Relaxed structures: P63/mmc Ru(10-10) on P4/mmm Sr2Nb5O9(001)

3 cells of Ru(10-10) on 2 of Sr2Nb5O9(001), with [0001] along [100]; the film is strained by +2.2% and −3.0% in the plane and +0.4% along its normal. The learned potential PET-MAD placed the film on the substrate, for up to three pairs of terminations. DFT then relaxed up to 6 Å on each side of the interface, with the rest of the substrate held and the rest of the film rigid, and the same atoms of each slab alone.

The interface (Nb10O18Ru30Sr4), relaxed in r2SCAN+rVV10:
62
Lattice="4.14 0 0 0 8.28 0 0 0 35.84" pbc="T T F"
O 2.045 2.054 6.82
O 2.045 6.194 6.82
Sr 0.017 0.004 7.157
Sr 0.017 4.144 7.157
Nb 2.071 2.069 8.769
O 4.137 2.071 8.767
O 2.075 4.136 8.767
Nb 2.071 6.209 8.769
O 4.137 6.211 8.767
O 2.075 8.276 8.767
O 2.061 2.063 10.723
O 2.061 6.204 10.723
Sr 0.005 0.003 10.952
Sr 0.005 4.143 10.952
O 2.069 4.138 12.649
O 2.069 8.278 12.611
O 4.138 2.075 12.665
O 4.138 6.202 12.664
Nb 2.068 2.07 12.863
Nb 2.068 6.206 12.863
Nb 2.069 -0.001 14.783
Nb 4.139 2.064 14.819
Nb 2.069 4.137 14.833
Nb 4.138 6.213 14.818
O 4.139 8.278 14.8
O 4.139 4.138 14.878
O 2.069 4.138 16.835
O 2.068 8.278 16.75
O 4.139 1.961 16.893
O 4.139 6.316 16.892
Nb 2.068 2.055 17.299
Nb 2.068 6.222 17.297
Ru 4.136 1.388 19.035
Ru 4.135 4.126 19.049
Ru 4.136 6.87 19.035
Ru 2.066 2.781 19.844
Ru 2.066 5.477 19.843
Ru 2.066 8.268 19.773
Ru 4.136 2.739 21.332
Ru 4.136 5.518 21.331
Ru 4.136 8.269 21.288
Ru 2.066 1.355 22.097
Ru 2.066 4.129 22.137
Ru 2.066 6.901 22.096
Ru 4.136 1.37 23.682
Ru 4.136 4.128 23.701
Ru 4.136 6.886 23.681
Ru 2.066 2.748 24.445
Ru 2.066 5.508 24.445
Ru 2.066 8.268 24.445
Ru 4.135 2.747 26.03
Ru 4.135 5.507 26.03
Ru 4.135 8.267 26.03
Ru 2.066 1.367 26.798
Ru 2.066 4.127 26.798
Ru 2.066 6.887 26.798
Ru 4.136 1.365 28.335
Ru 4.136 4.125 28.335
Ru 4.136 6.885 28.335
Ru 2.062 2.745 29.01
Ru 2.062 5.506 29.01
Ru 2.062 8.266 29.01

The strained slab of P63/mmc Ru(10-10) alone (Ru30), relaxed in r2SCAN+rVV10:
30
Lattice="4.14 0 0 0 8.28 0 0 0 23.04" pbc="T T F"
Ru 4.138 1.369 6.53
Ru 4.138 4.129 6.53
Ru 4.138 6.889 6.53
Ru 2.068 2.749 7.26
Ru 2.068 5.509 7.26
Ru 2.068 8.269 7.26
Ru 4.138 2.749 8.786
Ru 4.138 5.509 8.786
Ru 4.138 8.269 8.786
Ru 2.068 1.369 9.563
Ru 2.068 4.129 9.563
Ru 2.068 6.889 9.563
Ru 4.138 1.369 11.134
Ru 4.138 4.129 11.134
Ru 4.138 6.889 11.134
Ru 2.068 2.749 11.898
Ru 2.068 5.509 11.898
Ru 2.068 8.269 11.898
Ru 4.137 2.747 13.483
Ru 4.137 5.507 13.483
Ru 4.137 8.267 13.483
Ru 2.068 1.368 14.251
Ru 2.068 4.128 14.251
Ru 2.068 6.888 14.251
Ru 4.138 1.366 15.789
Ru 4.138 4.126 15.789
Ru 4.138 6.886 15.789
Ru 2.064 2.746 16.463
Ru 2.064 5.506 16.463
Ru 2.064 8.266 16.463

The interface (Nb10O18Ru30Sr4), relaxed in r2SCAN+rVV10:
62
Lattice="4.14 0 0 0 8.28 0 0 0 35.84" pbc="T T F"
O 2.065 0.002 6.843
O 0.001 2.073 6.845
O 2.065 4.143 6.843
O 0.001 6.213 6.845
Nb 2.075 2.077 6.963
Nb 2.075 6.217 6.963
Nb 0.001 2.069 8.902
Nb 2.073 4.134 8.903
Nb 0.001 6.209 8.902
Nb 2.073 8.274 8.903
O 0.001 4.139 9.026
O 0.001 8.279 9.026
Nb 2.072 2.071 10.943
Nb 2.072 6.21 10.943
O 2.07 0 11.092
O 0 2.07 11.092
O 2.07 4.14 11.092
O 0 6.21 11.092
Sr 0.002 4.141 12.886
Sr 0.001 8.277 12.931
O 2.072 2.208 13.003
O 2.072 6.081 13.005
O 2.072 0.003 14.68
O 0.002 2.076 14.93
O 0.002 6.205 14.933
Nb 2.072 2.057 14.963
Nb 2.072 6.224 14.967
O 2.072 4.143 15.128
Sr 0.002 0.001 16.673
Sr 0.001 4.13 16.719
O 2.073 1.75 16.865
O 2.073 6.548 16.866
Ru 2.073 1.468 18.975
Ru 2.073 6.851 18.977
Ru 2.073 4.161 19.186
Ru 0.003 0.02 19.804
Ru 0.003 2.757 19.826
Ru 0.003 5.562 19.825
Ru 2.074 0.02 21.299
Ru 2.074 2.758 21.362
Ru 2.073 5.563 21.362
Ru 0.003 1.381 22.106
Ru 0.003 4.16 22.111
Ru 0.003 6.941 22.106
Ru 2.074 1.401 23.689
Ru 2.073 4.16 23.701
Ru 2.074 6.92 23.689
Ru 0.004 0.021 24.449
Ru 0.004 2.781 24.449
Ru 0.004 5.541 24.449
Ru 2.073 0.019 26.035
Ru 2.073 2.779 26.035
Ru 2.073 5.539 26.035
Ru 0.004 1.399 26.803
Ru 0.004 4.16 26.803
Ru 0.004 6.92 26.803
Ru 2.074 1.398 28.34
Ru 2.074 4.158 28.34
Ru 2.074 6.918 28.34
Ru 0 0.018 29.014
Ru 0 2.778 29.014
Ru 0 5.538 29.014
